Relaxed surfaces of WZr15N16O9 (R3)

Miller indices refer to the conventional cell with roughly a = 14.3 Å, c = 8.8 Å. A slab's termination, or an adsorbate's site, needn't be the most stable one. Unless it was free, the lattice is the bulk crystal's, which may come from another functional.

A (0001) slab (64 N, 36 O, 4 W and 60 Zr atoms), relaxed in r2SCAN with the first 76 atoms held:
164
Lattice="14.3379 0 0 7.1689 12.417 0 0 0 25.6829" pbc="T T F"
N 10.995 5.914 10.607
N 18.057 6.565 10.607
N 13.962 12.355 10.607
O 3.873 0.003 10.72
O 12.399 3.353 10.72
O 5.235 9.061 10.72
O 5.383 2.708 10.788
O 9.301 3.307 10.788
O 6.823 6.401 10.788
W 14.338 8.278 10.859
Zr 7.485 2.102 11.215
Zr 5.246 4.884 11.215
Zr 8.775 5.432 11.215
Zr 16.201 5.474 11.193
Zr 10.978 8.067 11.193
Zr 15.835 11.293 11.193
Zr 10.801 2.006 11.512
Zr 3.506 2.061 11.512
Zr 14.111 2.163 11.486
Zr 7.201 8.351 11.512
Zr 19.747 11.139 11.486
Zr 9.156 11.532 11.486
Zr 12.792 5.401 11.57
Zr 17.602 8.378 11.57
Zr 12.619 11.055 11.57
N 7.169 4.139 11.844
N 12.528 0.779 11.899
N 1.58 1.178 11.899
N 7.399 10.46 11.899
N 9.131 0.812 12.01
N 3.307 4.103 12.01
N 9.069 7.502 12.01
O 14.643 4.2 12.082
O 10.654 10.053 12.082
O 17.717 10.581 12.082
N 15.919 7.302 12.323
N 12.702 7.397 12.323
N 14.392 10.135 12.323
N 7.092 2.178 13.36
N 8.906 5.053 13.36
N 5.509 5.186 13.36
N 3.826 1.775 13.537
N 10.888 2.426 13.537
N 6.793 8.216 13.537
O 13.992 2.262 13.718
O 12.404 4.922 13.65
O 18.211 8.281 13.65
O 19.72 10.986 13.718
O 9.301 11.585 13.718
O 12.399 11.631 13.65
W 7.169 4.139 13.789
Zr 12.415 0.745 14.144
Zr 1.606 1.293 14.144
Zr 9.032 1.335 14.123
Zr 3.81 3.928 14.123
Zr 8.666 7.154 14.123
Zr 7.485 10.38 14.144
Zr 14.369 4.212 14.442
Zr 12.578 7 14.416
Zr 16.325 7.393 14.416
Zr 10.801 10.284 14.442
Zr 17.844 10.339 14.442
Zr 14.111 10.441 14.416
Zr 5.623 1.262 14.5
Zr 10.433 4.239 14.5
Zr 5.45 6.916 14.5
N 0 0 14.774
N 14.568 6.321 14.829
N 12.528 9.057 14.829
N 15.918 9.455 14.829
N 16.238 3.363 14.94
N 9.131 9.09 14.94
N 17.645 12.381 14.94
O 7.474 0.061 15.012
O 3.485 5.914 15.012
O 10.548 6.442 15.012
N 1.546 0.897 7.406
N 12.788 0.891 7.406
N 7.173 10.629 7.406
N 14.057 4.118 7.769
O 12.493 6.962 7.764
O 16.4 7.338 7.764
N 18.082 10.115 7.769
O 14.12 10.534 7.764
N 10.876 10.602 7.769
O 5.247 0.833 7.936
O 10.993 4.128 7.936
O 5.267 7.456 7.936
W 0 0 8.065
Zr 15.686 2.936 8.332
Zr 14.652 6.162 8.348
Zr 12.349 9.064 8.348
Zr 16.013 9.608 8.348
Zr 9.038 9.782 8.332
Zr 18.29 12.116 8.332
Zr 3.28 0.086 8.492
Zr 12.623 2.798 8.492
Zr 5.603 9.533 8.492
Zr 10.79 6.169 8.614
Zr 17.938 6.26 8.614
Zr 14.285 12.405 8.614
Zr 5.369 2.741 8.757
Zr 9.28 3.279 8.757
Zr 6.858 6.397 8.757
N 7.472 2.209 8.86
N 5.346 4.841 8.86
N 8.688 5.366 8.86
N 14.338 8.278 8.972
O 10.691 1.743 9.141
O 3.333 2.287 9.141
N 16.343 4.923 9.086
N 10.43 8.219 9.086
O 7.483 8.387 9.141
N 16.24 11.692 9.086
N 14.36 1.867 9.415
N 8.775 11.465 9.415
N 19.879 11.503 9.415
N 14.274 6.286 10.405
N 16.095 9.219 10.405
N 12.645 9.329 10.405
N 8.711 3.165 15.217
N 5.555 3.29 15.217
N 7.241 5.961 15.217
N 1.94 1.022 16.157
N 12.483 1.169 16.157
N 7.084 10.226 16.157
O 5.262 0.756 16.498
N 13.969 4.084 16.455
O 11.052 4.179 16.498
O 5.193 7.482 16.498
N 18.154 10.055 16.455
N 10.891 10.694 16.455
O 12.575 6.76 16.612
O 16.534 7.51 16.612
O 13.905 10.563 16.612
W 0 0 16.866
Zr 14.709 6.331 17.04
Zr 12.466 8.93 17.04
Zr 15.839 9.572 17.04
Zr 7.338 0.132 17.13
Zr 15.845 3.037 17.078
Zr 3.615 5.996 17.13
Zr 10.554 6.289 17.13
Zr 9.045 9.594 17.078
Zr 18.124 12.203 17.078
Zr 3.179 0.174 17.336
Zr 12.598 2.667 17.336
Zr 5.426 2.941 17.323
Zr 9.078 3.229 17.323
Zr 7.002 6.247 17.323
Zr 5.73 9.577 17.336
N 16.295 5.059 17.735
N 10.571 8.193 17.735
N 16.148 11.582 17.735
N 7.326 2.139 17.755
N 5.358 5.004 17.755
N 8.823 5.275 17.755
N 14.338 8.278 17.838
N 14.402 1.714 17.908
O 10.59 1.961 17.935
O 3.573 2.266 17.935
O 7.345 8.19 17.935
N 8.621 11.505 17.908
N 19.991 11.615 17.908

A (01-12) slab (48 N, 27 O, 3 W and 45 Zr atoms), relaxed in r2SCAN with the first 41 atoms held:
123
Lattice="8.7812 0 0 0 14.3379 0 0 0 26.9112" pbc="T T F"
N 5.037 7.169 11.643
Zr 2.906 6.852 11.729
N 5.058 11.031 11.811
O 5.174 14.033 11.846
N 0.664 7.545 11.879
Zr 3.055 0.227 11.965
Zr 2.916 3.537 12.042
O 0.763 10.465 11.963
Zr 2.967 10.832 12.024
N 6.53 8.829 12.723
N 2.264 12.758 12.683
N 1.888 1.81 12.816
N 6.405 5.432 12.767
Zr 8.64 5.672 12.785
N 1.956 5.207 12.909
Zr 0.182 12.351 12.982
Zr 8.592 1.76 13.113
O 6.378 1.934 13.084
Zr 8.542 8.887 13.22
W 5.686 7.169 13.477
N 3.694 7.245 13.726
N 8.09 14.108 13.729
N 3.987 3.45 13.811
O 8.265 3.79 13.861
Zr 5.598 10.528 13.861
O 3.893 0.346 14.036
N 3.373 10.512 14.028
O 7.767 10.853 14.037
Zr 6.017 3.904 14.114
Zr 5.973 14.306 14.068
N 7.925 7.114 14.237
Zr 3.154 5.306 14.726
N 5.338 12.438 14.82
Zr 3.122 12.732 14.761
Zr 2.605 1.923 14.944
O 0.997 9.108 14.989
Zr 3.211 8.715 15.107
O 0.977 12.206 15.068
N 5.255 5.588 15.182
N 5.344 8.804 15.15
O 0.412 1.786 15.268
N 7.304 14.153 6.825
N 3.457 0.302 7.604
Zr 5.398 14.07 7.646
N 7.736 3.731 7.724
O 8.03 7.193 7.719
O 3.662 3.298 7.928
Zr 5.926 10.678 7.919
Zr 5.835 3.695 8.019
Zr 6.151 7.337 8.011
N 4.732 9.047 8.165
N 0.561 1.375 8.431
N 5.16 5.644 8.433
N 4.831 12.244 8.44
N 0.433 12.576 8.415
W 8.258 14.245 8.368
Zr 2.586 12.931 8.61
Zr 2.613 1.662 8.951
Zr 3.111 5.007 8.973
Zr 2.714 8.989 9.097
O 0.692 9.175 9.169
N 6.518 0.139 9.352
N 2.257 6.916 9.362
Zr 8.449 3.357 9.572
N 6.86 10.5 9.598
Zr 0.141 7.163 9.736
O 2.411 11.06 9.716
O 1.82 3.625 9.825
O 6.77 7.574 9.899
Zr 0.149 11.12 9.939
N 6.17 3.459 9.993
N 2.417 14.151 10.068
N 8.25 5.339 10.613
Zr 6.03 12.534 10.61
Zr 6.129 5.521 10.693
O 3.866 1.984 10.809
O 3.831 5.067 10.843
Zr 5.595 9.113 10.922
Zr 6.164 1.617 11.007
O 3.367 8.955 10.983
N 8.158 1.882 11.093
N 7.935 12.508 11.144
N 2.101 3.896 15.867
Zr 8.698 14.056 15.911
N 2.093 0.002 16.003
N 6.503 0.357 16
Zr 0.004 3.649 16.037
O 2.216 6.87 16.042
Zr 0.081 7.366 16.036
O 6.648 3.303 16.089
Zr 8.775 10.761 16.126
N 3.739 1.818 16.723
N 3.46 12.299 16.728
N 8.201 5.584 16.781
N 7.743 8.931 16.88
N 7.747 12.271 16.943
Zr 5.653 12.766 16.907
O 3.341 9.136 17.261
Zr 5.708 1.742 17.451
Zr 6.026 5.247 17.471
Zr 5.609 8.941 17.478
W 2.946 0.138 17.773
Zr 2.773 3.329 17.927
N 4.988 7.004 17.855
N 8.776 0.105 18.016
Zr 2.96 6.944 18.015
N 0.455 3.357 18.052
O 4.856 3.757 18.07
N 0.88 10.643 18.127
O 5.205 10.929 18.113
Zr 3.12 11.169 18.191
N 4.779 14.208 18.152
O 0.837 7.435 18.481
Zr 0.193 5.342 18.688
N 2.392 5.251 18.826
Zr 8.476 9.048 18.772
Zr 0.251 12.598 18.781
N 2.303 1.491 18.956
N 2.18 12.92 19.038
Zr 0.093 1.72 19.13
O 6.903 1.889 19.102
O 7.111 5.352 19.233
O 6.661 9.031 19.332

A (3-1-21) slab (48 N, 27 O, 3 W and 45 Zr atoms), relaxed in r2SCAN with the first 61 atoms held:
123
Lattice="8.7812 0 0 0.0088 14.3486 0 0 0 29.6708" pbc="T T F"
O 1.919 9.092 11.731
O 6.269 5.622 11.92
Zr 8.531 8.779 11.925
N 1.965 12.465 11.919
O 2.25 1.613 12.022
N 6.306 8.915 12.022
O 0.969 3.835 12.552
N 5.255 0.276 12.724
Zr 3.163 14.089 12.74
N 0.682 6.943 12.827
N 5.166 3.281 12.897
Zr 3.048 3.674 12.895
Zr 2.924 10.88 12.931
Zr 2.693 7.403 13.026
N 8.121 1.701 13.544
N 3.597 5.57 13.518
O 8.274 12.582 13.621
Zr 6.026 12.858 13.648
N 7.97 5.178 13.726
O 3.93 9.046 13.718
N 3.996 12.369 13.891
Zr 6.039 1.757 14.046
Zr 5.839 5.095 14.043
Zr 6.144 8.951 14.118
N 8.277 9.034 14.062
N 2.134 0.083 14.605
Zr 0.197 3.488 14.605
W 8.619 6.767 14.642
N 6.627 7.021 14.701
N 1.897 10.687 14.815
O 6.387 10.982 14.841
Zr 0.043 0.168 14.883
N 2.414 3.392 14.889
Zr 8.601 10.92 15.007
N 2.077 7.398 15.069
O 6.834 3.491 15.214
O 6.629 14.28 15.171
Zr 2.791 5.42 15.593
N 0.557 5.284 15.792
Zr 3.064 9.16 15.76
Zr 2.614 12.587 15.78
O 4.843 1.922 15.871
Zr 2.674 1.608 16.065
N 4.889 5.295 16.059
O 0.421 12.8 16.06
N 0.449 1.744 16.162
O 5.183 8.791 16.162
O 3.902 11.013 16.692
Zr 6.087 6.919 16.88
N 8.188 7.454 16.864
N 8.099 10.459 17.037
Zr 5.981 10.852 17.035
N 3.614 14.121 16.967
Zr 5.848 3.71 17.071
Zr 5.617 0.233 17.166
N 2.272 8.879 17.684
N 6.53 12.748 17.658
O 2.417 5.411 17.761
Zr 0.169 5.688 17.788
O 6.854 1.875 17.858
N 2.122 12.356 17.866
O 7.496 11.337 7.442
Zr 6.058 12.635 7.663
N 6.729 14.171 8.678
Zr 0.247 10.883 8.758
N 2.189 10.312 8.884
Zr 0.02 0.209 9.05
O 1.513 1.606 9.052
N 4.969 12.157 9.161
N 0.893 12.739 9.238
N 5.268 8.958 9.44
Zr 2.875 12.118 9.923
Zr 3.273 8.956 10.053
N 5.39 1.643 10.243
Zr 3.183 1.764 10.164
Zr 6.004 10.54 10.52
N 3.69 14.055 10.465
W 5.592 14.116 10.471
N 7.987 7.235 10.571
N 8.204 10.623 10.61
N 7.752 3.54 10.743
O 3.582 3.688 10.652
Zr 5.932 7.421 10.744
N 8.363 0.212 10.941
Zr 5.71 3.612 11.001
O 3.765 7.223 11.037
O 3.939 10.646 11.096
N 6.379 12.576 11.517
Zr 8.62 12.572 11.536
Zr 0.076 2.138 11.698
Zr 8.357 5.453 11.704
N 7.021 5.136 17.764
Zr 0.334 8.823 18.146
N 2.404 1.773 18.155
Zr 8.725 12.243 18.175
Zr 0.318 1.908 18.31
N 5.136 7.491 18.724
Zr 3.16 10.624 18.812
W 2.669 14.013 18.757
N 0.67 14.211 18.795
N 4.793 3.363 18.917
O 0.692 3.796 18.938
N 5.339 10.618 19.012
N 5.004 0.282 19.236
Zr 2.816 3.997 19.151
O 0.784 7.156 19.22
Zr 3.039 7.28 19.268
O 0.813 10.556 19.433
Zr 5.953 1.946 19.742
N 3.466 12.453 19.867
Zr 5.65 12.66 19.899
Zr 5.499 8.93 20.137
N 7.804 12.521 20.188
O 3.057 5.521 20.33
N 3.473 8.999 20.323
O 7.9 1.539 20.406
N 2.313 0.345 20.74
Zr 0.259 14.171 20.862
O 7.205 9.621 21.211
Zr 8.672 11.007 21.175
Zr 3.08 13.124 21.715
O 5.151 13.05 21.815
N 1.083 12.499 22.054

A (40-41) slab (64 N, 36 O, 4 W and 60 Zr atoms), relaxed in r2SCAN with the first 75 atoms held:
164
Lattice="14.3379 0 0 7.1689 12.4293 0 0 0 25.8795" pbc="T T F"
N 7.169 6.458 10.65
N 7.224 12.151 10.609
N 17.645 6.29 10.671
N 7.399 0.229 10.774
O 14.643 6.255 10.787
N 8.749 9.561 10.802
O 3.379 0.097 10.949
N 8.75 2.919 10.865
N 1.9 3.281 10.949
N 5.533 2.951 10.954
Zr 5.246 7.3 11.142
Zr 12.619 0.737 11.226
Zr 3.81 4.239 11.209
Zr 5.409 0.844 11.277
Zr 1.497 1.173 11.324
W 7.169 4.624 11.297
Zr 14.654 10.514 11.446
Zr 10.675 10.22 11.506
Zr 17.969 10.202 11.455
Zr 9.156 0.975 11.648
Zr 10.433 3.987 11.628
Zr 14.369 4.032 11.583
Zr 6.942 10.278 11.594
Zr 12.792 7.137 11.748
Zr 8.775 7.482 11.659
Zr 16.201 7.517 11.692
N 10.995 8.215 11.911
O 12.552 11.118 11.876
O 12.404 5.016 11.989
N 8.906 5.333 12.017
N 13.962 2.078 12.131
N 5.509 5.377 12.142
O 11.042 1.993 12.23
N 14.261 8.517 12.232
O 6.823 8.207 12.431
O 16.47 11.318 12.441
N 18.057 8.432 12.525
O 19.568 11.397 12.461
N 1.962 1.047 13.422
N 5.359 1.14 13.354
O 3.485 4.062 13.378
N 7.224 3.862 13.536
N 10.476 10.431 13.598
N 14.338 10.599 13.577
N 8.749 1.273 13.73
N 14.568 4.37 13.701
O 7.474 10.396 13.714
N 15.919 7.06 13.792
O 10.548 4.238 13.876
N 12.702 7.092 13.881
N 9.069 7.422 13.876
Zr 10.978 8.38 14.136
Zr 12.415 11.441 14.069
Zr 5.45 4.878 14.153
Zr 12.578 4.985 14.204
W 14.338 8.765 14.224
Zr 8.666 5.314 14.251
Zr 3.632 1.913 14.382
Zr 10.675 1.932 14.433
Zr 14.654 2.226 14.373
Zr 6.942 1.99 14.521
Zr 7.201 8.173 14.51
Zr 16.325 5.116 14.575
Zr 17.602 8.128 14.555
Zr 15.944 11.623 14.586
Zr 9.032 11.658 14.619
Zr 19.961 11.278 14.675
O 12.552 2.83 14.803
N 18.164 12.356 14.838
O 19.573 9.157 14.917
N 16.075 9.474 14.944
N 6.793 6.219 15.058
N 12.677 9.519 15.069
N 14.261 0.228 15.159
O 3.873 6.135 15.157
N 14.426 1.817 7.467
N 12.521 5.238 7.56
O 10.82 8.334 7.64
N 9.028 5.259 7.669
N 10.549 2.117 7.808
N 14.382 8.114 7.845
N 7.329 8.503 7.939
N 19.977 11.426 7.942
N 15.949 5.339 8.002
O 17.757 8.518 8.018
O 7.416 1.97 8.106
N 8.662 11.334 8.086
N 16.31 11.52 8.118
Zr 12.261 3.248 8.326
Zr 10.78 6.122 8.303
Zr 5.453 9.265 8.319
Zr 11.031 0.195 8.375
W 14.311 0.299 8.444
Zr 14.113 6.109 8.537
Zr 12.633 8.934 8.516
Zr 15.904 9.461 8.458
Zr 9.048 3.385 8.642
Zr 17.741 6.111 8.609
Zr 7.556 6.471 8.611
Zr 9.136 9.303 8.6
Zr 15.882 3.345 8.738
Zr 14.548 12.369 8.707
Zr 10.324 12.318 8.85
Zr 5.675 2.953 8.902
N 3.875 4.063 8.934
O 5.35 6.949 8.942
O 5.146 0.82 8.984
N 1.819 1.287 9.217
N 12.673 1.341 9.338
N 13.948 10.419 9.293
N 7.051 4.387 9.37
O 11.035 10.35 9.378
O 14.025 3.934 9.5
O 9.327 7.233 9.544
N 10.87 4.305 9.6
O 12.412 7.26 9.632
N 19.678 9.451 10.412
N 16.293 9.322 10.548
O 17.832 12.329 10.482
O 2.164 3.039 15.417
O 13.973 12.31 15.392
N 3.737 0.178 15.531
O 5.232 3.123 15.45
N 9.152 5.218 16.34
O 10.646 8.164 16.304
N 12.5 5.181 16.356
N 14.42 8.021 16.435
N 10.449 2.119 16.519
N 14.323 2.564 16.534
O 7.492 2.088 16.604
N 16.028 5.51 16.624
N 7.382 8.549 16.606
N 8.831 11.12 16.682
N 19.619 10.989 16.836
N 16.245 11.636 16.884
Zr 10.989 0.051 16.953
O 17.619 8.322 16.993
Zr 5.399 9.01 16.989
Zr 15.79 9.455 17.032
W 14.375 0.832 17.103
Zr 12.643 9.022 17.136
Zr 12.22 3.084 17.157
Zr 3.659 6.002 17.224
Zr 7.413 6.301 17.247
Zr 8.977 3.513 17.425
Zr 14.038 6.045 17.364
Zr 9.294 9.128 17.393
Zr 14.235 12.325 17.36
Zr 5.609 3.033 17.527
Zr 16.05 3.442 17.546
Zr 10.799 6.025 17.545
Zr 10.368 12.201 17.465
N 3.799 4.083 17.848
O 5.432 6.961 17.812
N 14.007 10.394 17.86
N 12.741 1.093 17.968
N 1.68 1.201 18.042
O 5.413 1.019 18.057
N 7.078 4.36 18.054
O 10.942 10.25 18.082
O 12.472 7.207 18.227
N 10.744 4.186 18.341
O 9.069 7.205 18.281
O 14.548 4.425 18.508
